Relaxed structures: I4/mmm Ba2ZrS4(001) on P-42m AgIn5Se8(001)

5 cells of Ba2ZrS4(001) on 4 of AgIn5Se8(001), with [120] along [010]; the film is strained by +4.8% and +4.8% in the plane and −2.2% along its normal. The learned potential PET-MAD placed the film on the substrate, for up to three pairs of terminations. DFT then relaxed up to 6 Å on each side of the interface, with the rest of the substrate held and the rest of the film rigid, and the same atoms of each slab alone.

The strained slab of I4/mmm Ba2ZrS4(001) alone (30 Ba, 60 S and 15 Zr atoms), relaxed in r2SCAN+rVV10:
105
Lattice="0 11.6184 0 -11.6184 0 0 0 0 33.6" pbc="T T F"
S -9.403 1.585 6.583
S -2.212 3.54 6.577
S -7.476 5.776 6.574
S -0.315 8.607 6.582
S -4.518 10.525 6.578
Ba -6.347 2.697 7.031
Ba -10.611 4.631 7.047
Ba -3.502 7.515 7.027
Ba -1.508 0.196 7.054
Ba -8.564 9.462 7.064
S -4.841 4.928 8.94
S -7.202 0.174 8.985
Zr -2.566 3.712 9.003
Zr -7.189 6.046 9.042
S -1.373 6.045 9.033
S -6.073 8.361 8.969
Zr -4.888 10.716 9.049
Zr -9.561 1.38 9.095
S -3.79 1.427 9.055
S -9.533 7.205 9.075
Zr -0.235 8.337 9.085
S -10.666 10.692 9.091
S -0.217 2.507 9.184
S -8.345 3.697 9.259
S -2.537 9.525 9.255
Ba -1.367 0.219 11.22
Ba -6.014 2.542 11.22
Ba -10.661 4.866 11.22
Ba -3.69 7.19 11.22
Ba -8.338 9.514 11.22
S -9.496 1.38 11.618
S -2.525 3.704 11.618
S -7.173 6.027 11.618
S -0.202 8.351 11.618
S -4.849 10.675 11.618
S -1.367 0.214 14.262
S -6.014 2.537 14.262
S -10.661 4.861 14.262
S -3.69 7.185 14.262
S -8.338 9.508 14.262
Ba -9.499 1.379 14.66
Ba -2.527 3.703 14.66
Ba -7.175 6.027 14.66
Ba -0.204 8.351 14.66
Ba -4.851 10.674 14.66
S -7.175 0.218 16.793
Zr -1.366 0.219 16.792
S -3.687 1.382 16.793
Zr -6.014 2.543 16.792
S -0.204 2.541 16.793
S -8.335 3.706 16.793
Zr -10.661 4.866 16.792
S -4.851 4.865 16.793
S -1.364 6.029 16.793
S -9.499 7.189 16.793
Zr -3.69 7.19 16.792
S -6.011 8.353 16.793
Zr -8.337 9.514 16.792
S -2.528 9.512 16.793
S -10.658 10.677 16.793
Ba -9.499 1.381 18.925
Ba -2.528 3.704 18.925
Ba -7.176 6.028 18.925
Ba -0.205 8.352 18.925
Ba -4.852 10.675 18.925
S -1.364 0.218 19.323
S -6.011 2.542 19.323
S -10.658 4.865 19.323
S -3.687 7.189 19.323
S -8.335 9.513 19.323
S -9.5 1.375 21.967
S -2.529 3.699 21.967
S -7.176 6.023 21.967
S -0.205 8.346 21.967
S -4.852 10.67 21.967
Ba -1.366 0.218 22.365
Ba -6.013 2.541 22.365
Ba -10.66 4.865 22.365
Ba -3.689 7.189 22.365
Ba -8.337 9.512 22.365
S -7.178 0.217 24.508
Zr -9.516 1.387 24.54
S -3.696 1.38 24.509
S -0.207 2.541 24.508
S -8.343 3.704 24.509
Zr -2.545 3.711 24.54
S -4.855 4.865 24.508
Zr -7.192 6.035 24.54
S -1.372 6.027 24.509
S -9.502 7.189 24.508
S -6.02 8.351 24.509
Zr -0.221 8.359 24.54
S -2.531 9.512 24.508
S -10.667 10.675 24.509
Zr -4.868 10.682 24.54
Ba -1.384 0.218 26.529
Ba -6.032 2.542 26.529
Ba -10.679 4.865 26.529
Ba -3.708 7.189 26.529
Ba -8.355 9.513 26.529
S -9.479 1.368 27.025
S -2.508 3.692 27.025
S -7.155 6.015 27.025
S -0.184 8.339 27.025
S -4.831 10.663 27.025
